Relaxed crystal structures

TaNiTe2 (Pmna), relaxed in r2SCAN:
{"group": "Pmna", "cell": {"a": 7.922, "b": 7.627, "c": 6.283}, "sites": [["Ta", "4e", 0.2946, 0, 0], ["Ni", "4h", 0, 0.1122, 0.1427], ["Te", "4h", 0, 0.2139, 0.7481], ["Te", "4g", 0.25, 0.3043, 0.25]]}

TaNi6Te2 (I4mm), relaxed in r2SCAN:
{"group": "I4mm", "cell": {"a": 3.697, "c": 19.482}, "sites": [["Ta", "2a", 0, 0, 0], ["Ni", "2a", 0, 0, 0.4992], ["Ni", "4b", 0, 0.5, 0.0897], ["Ni", "4b", 0, 0.5, 0.9085], ["Ni", "2a", 0, 0, 0.1905], ["Te", "2a", 0, 0, 0.321], ["Te", "2a", 0, 0, 0.6848]]}

Ta4Ni17Te4 (P4mm), relaxed in r2SCAN:
{"group": "P4mm", "cell": {"a": 5.165, "c": 13.518}, "sites": [["Ni", "4d", 0.2499, 0.2499, 0], ["Ta", "1a", 0, 0, 0.1342], ["Ta", "1b", 0.5, 0.5, 0.1351], ["Ni", "2c", 0.5, 0, 0.1381], ["Ni", "4d", 0.2492, 0.2492, 0.2679], ["Te", "2c", 0.5, 0, 0.4006], ["Ni", "1a", 0, 0, 0.4162], ["Te", "1a", 0, 0, 0.6034], ["Te", "1b", 0.5, 0.5, 0.6053], ["Ni", "4d", 0.2494, 0.2494, 0.7322], ["Ta", "2c", 0.5, 0, 0.8667], ["Ni", "1a", 0, 0, 0.862], ["Ni", "1b", 0.5, 0.5, 0.8614]]}

TaNi4Bi (P4/nmm), relaxed in r2SCAN:
{"group": "P4/nmm", "origin": 2, "cell": {"a": 3.605, "c": 14.24}, "sites": [["Ni", "2a", 0.75, 0.25, 0], ["Ta", "2c", 0.25, 0.25, 0.129], ["Ni", "2c", 0.25, 0.25, 0.8669], ["Ni", "4f", 0.75, 0.25, 0.2563], ["Bi", "2c", 0.25, 0.25, 0.607]]}

TaNi4Pb (P4/nmm), relaxed in r2SCAN:
{"group": "P4/nmm", "origin": 2, "cell": {"a": 3.593, "c": 14.207}, "sites": [["Ni", "2a", 0.75, 0.25, 0], ["Ta", "2c", 0.25, 0.25, 0.1311], ["Ni", "2c", 0.25, 0.25, 0.8697], ["Ni", "4f", 0.75, 0.25, 0.2564], ["Pb", "2c", 0.25, 0.25, 0.6008]]}

Ta8Ni33Te8 (P4mm), relaxed in r2SCAN:
{"group": "P4mm", "cell": {"a": 7.296, "c": 13.515}, "sites": [["Ni", "4e", 0.2496, 0, 0], ["Ni", "4f", 0.2496, 0.5, 0], ["Ta", "1a", 0, 0, 0.1348], ["Ta", "1b", 0.5, 0.5, 0.1338], ["Ta", "2c", 0.5, 0, 0.1348], ["Ni", "4d", 0.2501, 0.2501, 0.1388], ["Ni", "4e", 0.2508, 0, 0.2678], ["Ni", "4f", 0.2512, 0.5, 0.2683], ["Te", "4d", 0.2513, 0.2513, 0.3994], ["Ni", "1a", 0, 0, 0.4147], ["Te", "1a", 0, 0, 0.6027], ["Te", "1b", 0.5, 0.5, 0.6047], ["Te", "2c", 0.5, 0, 0.6041], ["Ni", "4e", 0.2502, 0, 0.7316], ["Ni", "4f", 0.2504, 0.5, 0.7325], ["Ta", "4d", 0.2497, 0.2497, 0.8664], ["Ni", "1a", 0, 0, 0.8611], ["Ni", "1b", 0.5, 0.5, 0.8618], ["Ni", "2c", 0.5, 0, 0.861]]}

Ta5Ni21Pt5Te10 (I4), relaxed in r2SCAN:
{"group": "I4", "cell": {"a": 8.545, "c": 19.265}, "sites": [["Ta", "2a", 0, 0, 0], ["Ta", "8c", 0.4007, 0.8001, -0.0016], ["Pt", "2a", 0, 0, 0.4983], ["Pt", "8c", 0.3003, 0.1006, -0.0015], ["Ni", "8c", 0.2041, 0.8983, 0.0909], ["Ni", "8c", 0.3978, 0.3009, 0.0912], ["Ni", "4b", 0, 0.5, 0.0916], ["Ni", "8c", 0.1994, 0.9006, 0.9064], ["Ni", "8c", 0.3987, 0.3003, 0.9052], ["Ni", "4b", 0, 0.5, 0.9058], ["Ni", "2a", 0, 0, 0.1861], ["Te", "2a", 0, 0, 0.6765], ["Te", "8c", 0.2976, 0.0987, 0.1787], ["Te", "2a", 0, 0, 0.3195], ["Te", "8c", 0.2991, 0.1003, 0.8206]]}

Hf5Ni21Pt5Te10 (I4), relaxed in r2SCAN:
{"group": "I4", "cell": {"a": 8.561, "c": 19.591}, "sites": [["Hf", "2a", 0, 0, 0.001], ["Hf", "8c", 0.4008, 0.8002, 0.0003], ["Pt", "2a", 0, 0, 0.4999], ["Pt", "8c", 0.3, 0.1006, -0.0001], ["Ni", "8c", 0.2015, 0.9001, 0.0951], ["Ni", "8c", 0.3972, 0.3005, 0.0952], ["Ni", "4b", 0, 0.5, 0.0956], ["Ni", "8c", 0.1993, 0.9003, 0.9053], ["Ni", "8c", 0.3989, 0.3004, 0.9043], ["Ni", "4b", 0, 0.5, 0.9049], ["Ni", "2a", 0, 0, 0.1915], ["Te", "2a", 0, 0, 0.6775], ["Te", "8c", 0.2975, 0.0996, 0.1799], ["Te", "2a", 0, 0, 0.3211], ["Te", "8c", 0.2997, 0.0996, 0.8225]]}

TaNi4PtTe2 (I4/mmm), relaxed in r2SCAN:
{"group": "I4/mmm", "cell": {"a": 3.832, "c": 19.38}, "sites": [["Ta", "2a", 0, 0, 0], ["Pt", "2b", 0, 0, 0.5], ["Ni", "8g", 0, 0.5, 0.0917], ["Te", "4e", 0, 0, 0.3237]]}

Ta5Ni21Pt5Te10 (I-4), relaxed in r2SCAN:
{"group": "I-4", "cell": {"a": 8.569, "c": 19.381}, "sites": [["Ta", "2a", 0, 0, 0], ["Ta", "8g", 0.4006, 0.8007, -0.0011], ["Pt", "2b", 0, 0, 0.5], ["Pt", "8g", 0.3005, 0.1009, -0.0012], ["Ni", "8g", 0.2015, 0.9029, 0.0905], ["Ni", "8g", 0.4002, 0.2999, 0.0914], ["Ni", "4f", 0, 0.5, 0.0952], ["Ni", "8g", 0.1993, 0.9002, 0.9078], ["Ni", "8g", 0.3985, 0.3007, 0.9076], ["Ni", "4f", 0, 0.5, 0.909], ["Ni", "2c", 0, 0.5, 0.25], ["Te", "4e", 0, 0, 0.3236], ["Te", "8g", 0.3017, 0.1018, 0.1764], ["Te", "8g", 0.1046, 0.7092, 0.1785]]}

Ta5Ni21Pt5Te10 (I4), relaxed in r2SCAN:
{"group": "I4", "cell": {"a": 8.529, "c": 19.488}, "sites": [["Ta", "2a", 0, 0, 0], ["Ta", "8c", 0.4018, 0.7938, -0.0037], ["Ni", "2a", 0, 0, 0.4958], ["Pt", "8c", 0.301, 0.0987, -0.0029], ["Ni", "8c", 0.2099, 0.8945, 0.0883], ["Ni", "8c", 0.4011, 0.3045, 0.0862], ["Ni", "4b", 0, 0.5, 0.0882], ["Ni", "8c", 0.1984, 0.8998, 0.9063], ["Ni", "8c", 0.3995, 0.3016, 0.9061], ["Ni", "4b", 0, 0.5, 0.9055], ["Pt", "2a", 0, 0, 0.1845], ["Te", "2a", 0, 0, 0.6719], ["Te", "8c", 0.305, 0.1028, 0.1752], ["Te", "2a", 0, 0, 0.3228], ["Te", "8c", 0.2996, 0.0995, 0.8214]]}
